Relaxed structures: Ti5Ga11

The amount of Mo in Ti5Ga11 was varied, by putting it in place of one Ti atom (site 1 of 5) in cells of 32 and 16 atoms. In each cell the atoms and the lattice relaxed.

Ti5Ga11 (P4mm), relaxed in PBEsol:
{"group": "P4mm", "cell": {"a": 3.841, "c": 16.422}, "sites": [["Ga", "1a", 0, 0, 0.7347], ["Ga", "1b", 0.5, 0.5, 0.2428], ["Ga", "1b", 0.5, 0.5, 0.9915], ["Ga", "2c", 0, 0.5, 0.1182], ["Ga", "2c", 0, 0.5, 0.368], ["Ga", "2c", 0, 0.5, 0.6091], ["Ga", "2c", 0, 0.5, 0.8643], ["Ti", "1a", 0, 0, 0.2404], ["Ti", "1a", 0, 0, 0.4811], ["Ti", "1a", 0, 0, 0.9998], ["Ti", "1b", 0.5, 0.5, 0.4947], ["Ti", "1b", 0.5, 0.5, 0.7332]]}

Ti5Ga11 (P4mm), relaxed in HSE06:
{"group": "P4mm", "cell": {"a": 3.867, "c": 16.545}, "sites": [["Ga", "1a", 0, 0, 0.7344], ["Ga", "1b", 0.5, 0.5, 0.2428], ["Ga", "1b", 0.5, 0.5, 0.992], ["Ga", "2c", 0, 0.5, 0.1181], ["Ga", "2c", 0, 0.5, 0.368], ["Ga", "2c", 0, 0.5, 0.6089], ["Ga", "2c", 0, 0.5, 0.8646], ["Ti", "1a", 0, 0, 0.0003], ["Ti", "1a", 0, 0, 0.2399], ["Ti", "1a", 0, 0, 0.4806], ["Ti", "1b", 0.5, 0.5, 0.495], ["Ti", "1b", 0.5, 0.5, 0.7332]]}

Mo substituting for Ti (site 1 of 5) in Ti5Ga11 (P4mm), 10% Mo, relaxed in r2SCAN:
{"group": "I4mm", "cell": {"a": 5.447, "c": 33.041}, "sites": [["Ga", "2a", 0, 0, 0.3665], ["Ga", "2a", 0, 0, 0.8673], ["Ga", "4b", 0, 0.5, 0.1208], ["Ga", "4b", 0, 0.5, 0.4957], ["Ga", "8c", 0.249, 0.249, 0.4321], ["Ga", "8c", 0.2494, 0.2494, 0.5589], ["Ga", "8c", 0.2499, 0.2499, 0.6837], ["Ga", "8c", 0.2499, 0.2499, 0.805], ["Mo", "2a", 0, 0, 0.9996], ["Ti", "2a", 0, 0, 0.12], ["Ti", "2a", 0, 0, 0.2409], ["Ti", "2a", 0, 0, 0.4992], ["Ti", "2a", 0, 0, 0.6205], ["Ti", "2a", 0, 0, 0.741], ["Ti", "4b", 0, 0.5, 0.2472], ["Ti", "4b", 0, 0.5, 0.3678]]}

Mo substituting for Ti (site 1 of 5) in Ti5Ga11 (P4mm), 10% Mo, relaxed in PBEsol:
{"group": "I4mm", "cell": {"a": 5.42, "c": 32.851}, "sites": [["Ga", "2a", 0, 0, 0.3666], ["Ga", "2a", 0, 0, 0.8674], ["Ga", "4b", 0, 0.5, 0.1211], ["Ga", "4b", 0, 0.5, 0.4955], ["Ga", "8c", 0.2491, 0.2491, 0.432], ["Ga", "8c", 0.2495, 0.2495, 0.5589], ["Ga", "8c", 0.2499, 0.2499, 0.6839], ["Ga", "8c", 0.2499, 0.2499, 0.805], ["Mo", "2a", 0, 0, 0.9994], ["Ti", "2a", 0, 0, 0.1201], ["Ti", "2a", 0, 0, 0.2411], ["Ti", "2a", 0, 0, 0.4992], ["Ti", "2a", 0, 0, 0.6205], ["Ti", "2a", 0, 0, 0.7412], ["Ti", "4b", 0, 0.5, 0.2471], ["Ti", "4b", 0, 0.5, 0.3676]]}

Mo substituting for Ti (site 1 of 5) in Ti5Ga11 (P4mm), 10% Mo, relaxed in HSE06:
{"group": "I4mm", "cell": {"a": 5.453, "c": 33.111}, "sites": [["Ga", "2a", 0, 0, 0.3666], ["Ga", "2a", 0, 0, 0.8672], ["Ga", "4b", 0, 0.5, 0.1208], ["Ga", "4b", 0, 0.5, 0.4957], ["Ga", "8c", 0.2492, 0.2492, 0.432], ["Ga", "8c", 0.2496, 0.2496, 0.5589], ["Ga", "8c", 0.2499, 0.2499, 0.3049], ["Ga", "8c", 0.25, 0.25, 0.6839], ["Mo", "2a", 0, 0, 0.9998], ["Ti", "2a", 0, 0, 0.12], ["Ti", "2a", 0, 0, 0.2409], ["Ti", "2a", 0, 0, 0.4992], ["Ti", "2a", 0, 0, 0.6205], ["Ti", "2a", 0, 0, 0.7409], ["Ti", "4b", 0, 0.5, 0.2472], ["Ti", "4b", 0, 0.5, 0.3678]]}

Mo substituting for Ti (site 1 of 5) in Ti5Ga11 (P4mm), 20% Mo, spin-polarized, relaxed in r2SCAN:
16
Lattice="3.871 0 0 0 3.871 0 0 0 16.356" pbc="T T T"
Mo 0 0 0.019
Ga 1.936 0 1.908
Ga 0 1.936 1.908
Ti 0 0 3.904
Ga 1.936 1.936 3.939
Ga 1.936 0 6.006
Ga 0 1.936 6.006
Ti 0 0 7.881
Ti 1.936 1.936 8.092
Ga 1.936 0 9.981
Ga 0 1.936 9.981
Ga 0 0 12
Ti 1.936 1.936 12.063
Ga 1.936 0 14.153
Ga 0 1.936 14.153
Ga 1.936 1.936 16.195

Mo substituting for Ti (site 1 of 5) in Ti5Ga11 (P4mm), 20% Mo, spin-polarized, relaxed in PBEsol:
16
Lattice="3.8475 0 0 0 3.8475 0 0 0 16.281" pbc="T T T"
Mo 0 0 0.003
Ga 1.924 0 1.903
Ga 0 1.924 1.903
Ti 0 0 3.893
Ga 1.924 1.924 3.931
Ga 1.924 0 5.986
Ga 0 1.924 5.986
Ti 0 0 7.852
Ti 1.924 1.924 8.05
Ga 1.924 0 9.932
Ga 0 1.924 9.932
Ga 0 0 11.943
Ti 1.924 1.924 12.002
Ga 1.924 0 14.081
Ga 0 1.924 14.081
Ga 1.924 1.924 16.123

Mo substituting for Ti (site 1 of 5) in Ti5Ga11 (P4mm), 20% Mo, spin-polarized, relaxed in HSE06:
16
Lattice="3.8772 0 0 0 3.8772 0 0 0 16.387" pbc="T T T"
Mo 0 0 0.022
Ga 1.939 0 1.904
Ga 0 1.939 1.904
Ti 0 0 3.901
Ga 1.939 1.939 3.946
Ga 1.939 0 6.019
Ga 0 1.939 6.019
Ti 0 0 7.901
Ti 1.939 1.939 8.106
Ga 1.939 0 10.004
Ga 0 1.939 10.004
Ga 0 0 12.031
Ti 1.939 1.939 12.089
Ga 1.939 0 14.177
Ga 0 1.939 14.177
Ga 1.939 1.939 16.224
